Relaxed structures from a DFT study of Si substituting for Ti at the (131) twin boundary in C54 TiSi2

They can include metastable forms and reference structures, such as a clean host or a free molecule. Learned potentials proposed many of the starting structures, and made any amorphous part.

A bicrystal and its third vector (Si97Ti47), relaxed in r2SCAN:
144
Lattice="6.2638 7.4844 0.0005 -3.5063 7.4844 -0.0062 0.0189 -0.014 27.485" pbc="T T T"
Ti 1.403 2.967 0.412
Si 0.341 5.361 0.403
Si -0.899 8.066 0.442
Si 3.987 8.064 0.444
Ti 2.782 10.451 0.409
Si 1.721 12.846 0.392
Si 0.211 0.783 0.941
Si 1.589 8.266 0.937
Ti -2.137 5.876 0.97
Ti 2.747 5.875 0.967
Si -1.055 3.399 1.125
Si 0.325 10.881 1.118
Ti 0.249 6.977 2.63
Ti 5.134 6.975 2.628
Si 1.451 4.509 2.739
Si -0.923 9.437 2.671
Si 3.961 9.434 2.673
Si 2.829 11.989 2.735
Ti 0.148 2.381 3.239
Si -0.999 4.833 3.235
Si 3.886 4.833 3.236
Ti 1.527 9.863 3.233
Si -2.199 7.372 3.304
Si 2.688 7.372 3.303
Ti 2.598 3.521 4.996
Si 1.42 5.995 4.974
Si 0.269 8.524 5.014
Si 5.155 8.522 5.019
Ti 3.977 11 4.994
Si 2.8 13.474 4.97
Ti -1.025 6.388 5.546
Ti 3.864 6.385 5.546
Si -2.176 8.861 5.512
Si 2.708 8.855 5.518
Si 0.155 3.906 5.578
Si 1.535 11.385 5.572
Si -1.116 2.498 7.223
Si 0.259 9.987 7.226
Si -2.289 5.036 7.3
Si 2.593 5.046 7.302
Ti -3.447 7.506 7.255
Ti 1.431 7.519 7.279
Ti 1.325 2.906 7.85
Si 0.15 5.39 7.809
Ti 2.699 10.379 7.844
Si 1.53 12.866 7.803
Si -1.01 7.914 7.877
Si 3.878 7.9 7.872
Ti -1.12 4.026 9.531
Si -2.28 6.502 9.519
Si 2.596 6.519 9.536
Ti 0.251 11.513 9.536
Si 0.048 1.535 9.558
Si 1.426 9.039 9.608
Si 1.317 4.427 10.136
Si -1.016 9.377 10.099
Si 3.865 9.377 10.062
Si 2.701 11.901 10.13
Ti 0.15 6.902 10.181
Ti 5.043 6.891 10.161
Si 0.047 3.082 11.827
Si 1.393 10.553 11.807
Si -1.132 5.54 11.92
Ti -2.228 8.024 11.856
Ti 2.643 8.071 11.89
Si 3.754 5.603 11.97
Si 5.105 8.509 12.213
Si 1.333 5.827 12.306
Si 2.72 13.282 12.31
Ti 2.471 3.425 12.404
Ti 3.832 10.894 12.406
Si 0.2 8.574 12.63
Si 1.08 2.029 14.082
Ti -0.014 4.479 14.133
Si -1.221 6.923 14.099
Si 2.308 9.546 14.118
Ti 1.376 12.031 14.127
Si 3.643 6.924 14.155
Ti 4.88 9.107 14.693
Si 2.552 14.204 14.662
Si 1.283 6.509 14.764
Si 2.472 4.124 14.859
Si 3.818 11.537 14.865
Si 0.037 8.753 15.157
Si -0.05 2.938 16.443
Si -1.174 5.493 16.368
Si 3.708 5.549 16.424
Ti -2.304 7.962 16.356
Ti 2.482 7.984 16.383
Si 1.32 10.486 16.394
Ti 1.27 5.046 17.009
Si 4.981 7.605 17.026
Si 3.77 10.123 16.955
Ti 2.638 12.587 16.97
Si -1.134 10.135 17.051
Si 0.111 7.418 17.239
Si -0.002 1.464 18.718
Ti -1.185 3.929 18.733
Si 1.376 8.987 18.703
Ti 0.195 11.439 18.736
Si -2.359 6.412 18.76
Si 2.525 6.426 18.786
Si 4.974 6.104 19.248
Si 1.258 3.545 19.346
Si 0.079 6.048 19.323
Ti -1.061 8.553 19.291
Ti 3.817 8.573 19.277
Si 2.639 11.056 19.312
Si 2.533 4.96 20.975
Ti 1.361 7.431 21.026
Si 3.919 12.442 20.972
Ti 2.742 14.909 21.013
Si 0.199 9.903 21.053
Si 5.083 9.896 21.052
Si 1.266 2.066 21.569
Ti 0.096 4.548 21.606
Si -1.08 7.034 21.636
Si 3.805 7.045 21.623
Si 2.644 9.564 21.55
Ti 1.475 12.047 21.574
Ti 2.537 3.429 23.286
Si 1.384 5.915 23.323
Si 0.191 8.433 23.286
Si 5.077 8.434 23.286
Ti 3.917 10.913 23.28
Si 2.763 13.398 23.314
Si -1.051 5.554 23.826
Si 3.834 5.558 23.815
Si 0.092 3.038 23.891
Ti -2.247 8.052 23.91
Ti 2.64 8.053 23.91
Si 1.472 10.526 23.873
Si 1.363 4.347 25.595
Si 2.742 11.831 25.589
Ti 0.142 6.88 25.672
Ti 5.026 6.88 25.662
Si -0.96 9.342 25.723
Si 3.925 9.342 25.725
Si -2.314 6.403 25.956
Si 2.574 6.405 25.951
Si 0.073 1.654 26.063
Ti -1.062 4.032 26.141
Si 1.453 9.14 26.051
Ti 0.318 11.517 26.134
